Relaxed structures from a DFT study of an O vacancy near the interface of amorphous HfO2 on amorphous InGa3Zn2O8

They can include metastable forms and reference structures, such as a clean host or a free molecule. Learned potentials proposed many of the starting structures, and made any amorphous part.

A reaction's end (Ga30HHf40In10O159Zn20, charge +1), relaxed in HSE06:
260
Lattice="11 0 0 0 11 0 0 0 25.96" pbc="T T T"
O 6.238 8.405 0.03
Ga 0.865 4.838 0.144
O 0.664 1.332 0.406
Ga 1.775 9.366 0.56
O 4.28 0.009 0.672
O 4.511 5.765 0.766
O 10.231 5.845 0.95
O 0.453 8.094 0.862
O 3.412 8.467 0.916
Zn 4.766 1.901 0.995
In 9.805 2.333 1.044
O 7.723 9.962 1.298
O 1.814 5.479 1.647
Zn 7.277 0.839 1.677
O 7.217 5.791 1.711
Zn 7.037 8.005 1.788
In 9.777 9.8 1.829
O 1.017 10.369 1.966
O 6.261 2.631 2.131
Zn 5.698 4.581 2.078
Ga 4.479 9.783 2.084
Ga 1.397 1.296 2.174
O 3.133 2.055 2.197
Ga 0.517 6.744 2.245
O 0.457 2.995 2.417
O 8.96 7.781 2.397
O 9.31 0.893 2.49
Ga 8.893 5.782 2.55
In 3.467 6.777 2.451
H 8.754 3.703 2.612
Zn 2.659 3.874 2.682
O 5.212 8.093 2.864
O 5.755 0.067 2.973
O 1.702 7.822 3.145
O 4.244 4.931 3.377
O 10.577 5.721 3.5
O 3.322 10.169 3.467
Zn 7.567 2.857 3.611
Zn 4.024 1.006 3.721
Ga 1.501 9.638 3.729
Ga 0.22 4.057 3.939
O 10.253 9.656 3.966
O 1.16 0.768 4.093
O 8.211 6.074 4.328
In 10.078 0.79 4.526
O 1.936 4.286 4.539
Ga 6.717 10.68 4.467
In 8.989 8.025 4.554
Ga 5.41 7.89 4.723
O 7.053 8.915 4.694
O 8.008 0.984 4.937
O 3.472 6.919 4.88
O 10.199 2.993 5.027
O 6.607 3.586 5.059
Ga 3.498 5.076 5.166
O 3.673 1.965 5.286
Ga 7.22 5.199 5.562
O 1.589 9.288 5.573
O 5.899 6.446 5.71
O 5.849 0.257 5.974
In 1.902 1.24 6.044
Ga 2.752 8.033 6.14
Zn 5.072 2.903 6.167
O 4.561 8.698 6.341
O 9.726 7.914 6.472
O 10.803 0.328 6.563
Zn 0.025 9.316 6.725
Ga 7.438 1.101 6.775
Ga 10.421 3.409 6.813
O 4.089 4.537 6.828
Ga 4.737 10.38 7.119
O 1.037 2.655 7.305
O 7.947 5.183 7.274
O 10.54 5.158 7.275
Zn 5.66 7.225 7.421
O 3.016 10.987 7.387
O 6.319 2.333 7.568
O 9.079 2.325 7.576
Ga 9.115 6.617 7.632
O 2.037 7.435 7.713
O 8.307 10.756 7.769
Ga 9.903 0.646 8.204
O 7.406 7.649 8.216
Zn 0.914 5.899 8.293
O 5.79 10.406 8.598
In 7.68 3.612 8.692
O 0.408 9.808 8.673
Ga 4.204 4.672 8.777
Ga 7.446 9.413 8.85
O 4.54 6.661 8.888
Ga 2.202 10.34 8.918
Zn 1.766 2.669 9.018
O 3.762 2.879 9.14
Zn 5.466 1.549 9.185
O 10.197 6.893 9.217
Ga 2.848 7.393 9.451
O 6.005 4.644 9.558
O 2.369 5.465 9.594
O 3.461 9.179 9.584
O 1.941 0.788 9.966
O 9.897 0.992 10.03
Ga 10.721 8.692 10.024
O 7.17 2.062 10.098
O 8.943 9.323 10.119
In 6.311 6.641 10.205
O 8.86 4.163 10.446
O 6.42 8.831 10.471
O 1.34 7.83 10.602
Ga 9.55 5.867 10.689
Ga 4.865 9.887 10.685
O 4.811 0.705 10.76
O 1.121 3.155 10.759
Ga 8.304 0.944 11.014
Zn 0.477 0.45 11.136
In 3.305 2 11.204
O 8.141 6.862 11.163
Ga 1.843 4.81 11.409
Zn 7.257 3.48 11.583
O 3.535 4.02 11.687
O 10.971 5.324 11.697
Ga 7.946 8.814 11.672
O 0.089 9.597 11.846
O 5.085 6.667 11.881
In 10.293 3.145 12.047
O 7.685 10.691 12.201
O 4.532 9.375 12.395
O 8.38 2.101 12.501
Ga 4.726 5.049 12.537
Ga 1.14 8.031 12.495
O 0.004 1.289 12.825
O 2.108 6.316 12.82
O 2.826 0.952 12.925
O 6.224 4.11 12.989
Zn 5.699 8.055 13.195
O 1.281 3.719 13.341
O 10.598 7.407 13.413
O 7.604 8.249 13.36
Zn 10.397 10.411 13.468
Zn 3.453 10.221 13.628
O 9.712 4.197 13.82
Hf 0.255 5.52 13.877
Hf 7.424 0.794 14.092
Hf 1.581 1.942 14.107
O 2.115 8.611 14.055
O 4.298 5.233 14.38
Zn 8.928 7.473 14.523
O 5.744 2.017 14.724
Hf 3.186 6.92 14.71
O 8.934 10.674 14.725
O 4.929 7.928 14.973
Hf 5.733 4.006 15.056
O 0.535 10.773 15.062
O 8.49 2.123 15.337
O 6.134 10.607 15.274
O 1.666 5.677 15.367
O 3.051 2.44 15.503
O 3.301 10.575 15.529
O 7.326 5.04 15.613
O 10.084 5.937 15.624
O 0.43 2.169 15.771
Hf 9.136 4.08 15.814
Hf 9.954 0.835 16.105
Hf 4.613 0.969 16.114
O 7.968 7.883 16.154
Hf 1.581 9.445 16.156
Hf 6.175 8.844 16.427
O 2.718 7.67 16.602
O 0.006 8.095 16.719
O 5.415 3.944 17.049
O 10.963 4.099 17.061
Hf 0.682 6.185 17.079
Hf 1.839 2.973 17.156
O 10.109 10.369 17.5
O 5.953 1.193 17.617
O 5.497 7.17 17.56
O 8.453 4.261 17.735
Hf 9.142 8.477 17.741
Hf 6.853 5.599 17.814
O 9.54 1.822 17.883
O 3.504 1.855 17.888
O 4.947 9.695 17.919
O 7.492 9.674 17.902
O 2.161 10.071 17.901
O 2.179 4.813 18.014
Hf 3.695 8.063 18.433
O 1.063 1.766 18.573
O 8.249 6.829 18.689
Hf 5.28 2.818 18.802
Hf 10.067 3.634 18.906
O 10.766 5.745 18.922
O 1.67 7.497 18.997
Hf 10.075 0.406 19.248
Hf 6.407 10.913 19.202
Hf 2.677 0.48 19.311
O 6.106 4.728 19.446
O 10.141 8.414 19.55
O 3.845 6.424 19.664
O 6.912 2.077 19.807
Hf 1.787 5.606 19.918
O 4.63 0.918 19.991
O 3.273 9.397 20.096
O 8.361 10.789 20.109
O 0.779 10.769 20.176
O 0.743 3.882 20.336
O 8.884 4.512 20.3
O 4.192 3.426 20.433
Hf 9.466 6.496 20.445
O 9.883 2.062 20.451
Hf 0.972 8.756 20.504
O 6.139 9.728 20.914
O 2.376 1.568 21.14
Hf 4.738 5.312 21.172
Hf 7.583 3.269 21.267
O 0.411 6.779 21.279
O 8.06 7.675 21.335
Hf 0.577 2.262 21.512
O 2.664 5.59 21.748
Hf 8.091 9.621 21.789
Hf 4.38 9.039 21.862
O 10.261 9.458 21.928
Hf 4.221 1.985 21.981
O 6.628 4.909 21.997
O 5.281 7.169 22.015
O 2.283 8.432 22.147
O 6.224 2.147 22.52
O 9.124 5.726 22.533
O 4.262 10.951 22.539
O 8.694 2.784 22.906
O 4.231 3.949 22.896
Hf 7.215 6.685 22.95
O 0.501 3.434 23.131
Hf 1.633 6.766 23.062
O 0.427 0.918 23.239
O 7.109 8.734 23.449
O 8.66 10.727 23.488
Hf 10.653 10.138 23.723
Hf 9.685 4.313 23.811
O 3.181 1.695 24.023
O 0.343 8.204 23.979
O 4.247 8.912 24.024
Hf 7.096 2.225 24.401
O 3.083 6.34 24.425
O 0.291 5.78 24.509
O 5.768 5.963 24.482
Hf 3.939 10.848 24.565
O 6.102 0.32 24.731
Hf 1.3 2.144 24.659
Hf 4.137 4.478 24.757
O 8.395 6.763 24.774
O 8.031 3.982 24.985
O 1.929 10.315 24.979
Hf 7.491 9.908 25.111
O 5.423 3.021 25.419
Hf 4.602 7.449 25.362
Hf 10.178 7.356 25.376
O 10.665 3.485 25.531
O 2.328 3.805 25.461
O 9.605 9.427 25.501
Zn 7.231 5.52 25.785
O 8.234 1.363 25.901

A reaction's end (Ga30HHf40In10O159Zn20, charge +1), relaxed in HSE06:
260
Lattice="11 0 0 0 11 0 0 0 25.96" pbc="T T T"
O 6.248 8.447 0.042
Ga 0.874 4.843 0.139
O 0.624 1.389 0.466
Ga 1.783 9.386 0.555
O 4.2 10.983 0.654
O 4.643 5.777 0.808
Zn 4.707 1.864 0.946
O 0.38 8.177 0.921
O 3.404 8.454 0.905
O 10.258 5.896 0.988
In 9.707 2.571 1.286
O 7.753 10.065 1.294
Zn 7.322 0.933 1.645
H 7.79 4.228 1.553
O 1.857 5.519 1.607
O 7.441 5.143 1.663
In 9.844 9.817 1.778
Zn 6.971 8.358 1.86
O 1.124 10.384 1.984
O 6.178 2.573 2.128
Zn 5.515 4.419 2.079
Ga 4.424 9.806 2.097
Ga 1.38 1.308 2.185
O 3.134 2.05 2.208
Ga 0.605 6.776 2.244
O 8.78 7.774 2.328
In 3.518 6.764 2.448
O 9.495 0.79 2.476
O 0.575 3.091 2.493
Ga 8.992 5.901 2.536
Zn 2.582 3.852 2.741
O 5.755 0.041 2.946
O 5.216 8.1 2.869
O 1.793 7.833 3.137
O 4.193 4.914 3.402
Zn 7.7 2.855 3.521
O 10.63 5.816 3.531
O 3.362 10.165 3.548
Zn 4.059 1.033 3.708
Ga 1.537 9.636 3.745
O 10.306 9.551 3.924
Ga 0.214 4.121 4.014
O 1.173 0.759 4.115
O 8.217 6.066 4.265
Ga 6.713 10.685 4.447
In 10.1 0.738 4.525
O 1.916 4.339 4.636
In 8.982 8.025 4.555
Ga 5.407 7.888 4.74
O 7.054 8.913 4.661
O 8.046 0.915 4.948
O 3.517 6.921 4.907
O 10.181 3.013 5.035
O 6.664 3.561 4.962
Ga 3.499 5.08 5.209
O 3.691 1.999 5.271
Ga 7.251 5.167 5.517
O 1.598 9.261 5.587
O 5.958 6.442 5.692
O 5.854 0.25 5.965
In 1.935 1.243 6.041
Zn 5.135 2.9 6.117
Ga 2.774 8.028 6.162
O 4.588 8.681 6.369
O 9.717 7.895 6.473
O 10.81 0.299 6.559
Zn 0.032 9.287 6.729
Ga 7.46 1.067 6.771
Ga 10.43 3.388 6.826
O 4.162 4.533 6.836
Ga 4.756 10.371 7.122
O 7.962 5.156 7.238
O 1.048 2.632 7.308
O 10.549 5.138 7.295
Zn 5.683 7.172 7.42
O 3.032 10.978 7.382
O 6.347 2.322 7.544
O 9.096 2.296 7.583
Ga 9.12 6.594 7.635
O 2.05 7.416 7.724
O 8.321 10.724 7.774
Ga 9.919 0.615 8.206
O 7.418 7.619 8.232
Zn 0.921 5.885 8.313
O 5.808 10.404 8.6
In 7.699 3.596 8.678
O 0.418 9.796 8.674
Ga 4.231 4.654 8.784
O 4.556 6.639 8.893
Ga 7.457 9.391 8.857
Ga 2.214 10.327 8.913
Zn 1.78 2.656 9.021
O 3.778 2.867 9.143
Zn 5.477 1.543 9.173
O 10.206 6.883 9.22
Ga 2.863 7.376 9.461
O 6.032 4.628 9.565
O 2.38 5.453 9.606
O 3.475 9.166 9.579
O 1.955 0.775 9.964
O 9.904 0.972 10.03
Ga 10.732 8.682 10.031
O 7.18 2.049 10.083
O 8.953 9.304 10.126
In 6.323 6.629 10.215
O 8.87 4.155 10.437
O 6.429 8.82 10.474
O 1.351 7.823 10.608
Ga 9.557 5.859 10.691
Ga 4.876 9.88 10.683
O 4.826 0.698 10.757
O 1.125 3.14 10.757
Ga 8.31 0.935 11.012
Zn 0.488 0.444 11.133
In 3.317 1.986 11.208
O 8.149 6.85 11.177
Ga 1.847 4.79 11.417
Zn 7.248 3.475 11.561
O 3.543 4.006 11.692
O 10.978 5.315 11.699
Ga 7.954 8.805 11.681
O 5.082 6.662 11.88
O 0.099 9.591 11.852
In 10.287 3.144 12.044
O 7.694 10.683 12.201
O 4.538 9.371 12.393
O 8.369 2.1 12.495
Ga 4.727 5.045 12.541
Ga 1.144 8.023 12.5
O 10.99 1.285 12.813
O 2.115 6.309 12.83
O 2.813 0.939 12.921
O 6.236 4.116 12.981
Zn 5.7 8.05 13.197
O 1.282 3.71 13.332
O 10.601 7.397 13.412
O 7.606 8.24 13.367
Zn 10.396 10.412 13.466
Zn 3.455 10.213 13.624
O 9.715 4.193 13.823
Hf 0.26 5.512 13.88
Hf 7.42 0.793 14.089
Hf 1.561 1.928 14.102
O 2.114 8.607 14.061
O 4.31 5.228 14.386
Zn 8.926 7.453 14.529
O 5.733 2.019 14.714
Hf 3.187 6.912 14.714
O 8.937 10.679 14.723
Hf 5.761 4.01 15.049
O 4.927 7.926 14.975
O 0.549 10.805 15.06
O 8.47 2.125 15.338
O 6.134 10.609 15.272
O 1.67 5.665 15.376
O 3.022 2.42 15.499
O 3.31 10.563 15.525
O 7.348 5.045 15.614
O 10.091 5.936 15.626
O 0.385 2.213 15.748
Hf 9.156 4.07 15.823
Hf 9.946 0.846 16.102
Hf 4.602 0.975 16.105
Hf 1.579 9.451 16.149
O 7.966 7.885 16.159
Hf 6.173 8.847 16.428
O 2.709 7.667 16.602
O 0.004 8.104 16.715
O 5.422 3.949 17.04
Hf 1.827 2.985 17.145
O 10.966 4.115 17.078
Hf 0.689 6.197 17.086
O 10.109 10.378 17.496
O 5.937 1.194 17.611
O 5.495 7.17 17.557
O 8.458 4.267 17.739
Hf 9.139 8.486 17.743
Hf 6.861 5.604 17.81
O 9.532 1.835 17.879
O 3.495 1.872 17.883
O 4.949 9.691 17.926
O 7.49 9.683 17.901
O 2.166 10.079 17.89
O 2.181 4.817 18.022
Hf 3.692 8.065 18.427
O 1.05 1.764 18.546
O 8.251 6.834 18.688
Hf 5.27 2.827 18.793
Hf 10.066 3.644 18.916
O 10.767 5.753 18.93
O 1.666 7.496 18.995
Hf 10.078 0.42 19.241
Hf 6.404 10.925 19.2
Hf 2.66 0.494 19.301
O 6.111 4.73 19.447
O 10.14 8.416 19.55
O 3.844 6.431 19.663
O 6.905 2.081 19.79
Hf 1.786 5.609 19.925
O 4.612 0.931 19.986
O 3.261 9.395 20.089
O 8.364 10.799 20.1
O 0.777 10.765 20.16
O 0.74 3.892 20.346
O 8.882 4.522 20.308
O 4.179 3.444 20.423
Hf 9.467 6.504 20.449
O 9.887 2.069 20.454
Hf 0.968 8.759 20.505
O 6.135 9.755 20.924
O 2.343 1.593 21.126
Hf 4.739 5.325 21.165
Hf 7.559 3.285 21.256
O 0.409 6.783 21.289
O 8.052 7.69 21.318
Hf 0.554 2.289 21.548
O 2.668 5.612 21.761
Hf 4.366 9.049 21.842
Hf 8.095 9.639 21.785
O 10.268 9.46 21.931
Hf 4.193 1.992 21.962
O 6.62 4.927 22
O 5.287 7.191 21.997
O 2.271 8.44 22.155
O 6.199 2.148 22.484
O 9.119 5.753 22.545
O 4.192 10.956 22.507
O 8.664 2.818 22.901
O 4.217 3.953 22.885
Hf 7.22 6.718 22.931
Hf 1.623 6.777 23.075
O 0.454 3.46 23.162
O 0.402 0.94 23.253
O 7.152 8.749 23.469
O 8.657 10.762 23.456
Hf 10.653 10.147 23.727
Hf 9.649 4.331 23.85
O 3.129 1.706 24.024
O 0.332 8.204 23.996
O 4.236 8.918 24.009
Hf 7.07 2.224 24.377
O 5.729 5.995 24.441
O 0.278 5.801 24.535
O 3.066 6.354 24.472
Hf 3.889 10.867 24.529
O 5.993 0.324 24.664
Hf 1.235 2.152 24.711
Hf 4.111 4.483 24.73
O 8.389 6.706 24.803
O 7.989 3.961 25.009
O 1.861 10.314 24.958
Hf 7.489 10.03 25.104
O 5.392 3.038 25.412
Hf 10.152 7.374 25.388
Hf 4.611 7.494 25.353
O 2.322 3.808 25.457
O 9.583 9.432 25.474
O 10.637 3.508 25.577
Zn 7.126 5.531 25.715
O 8.152 1.233 25.778
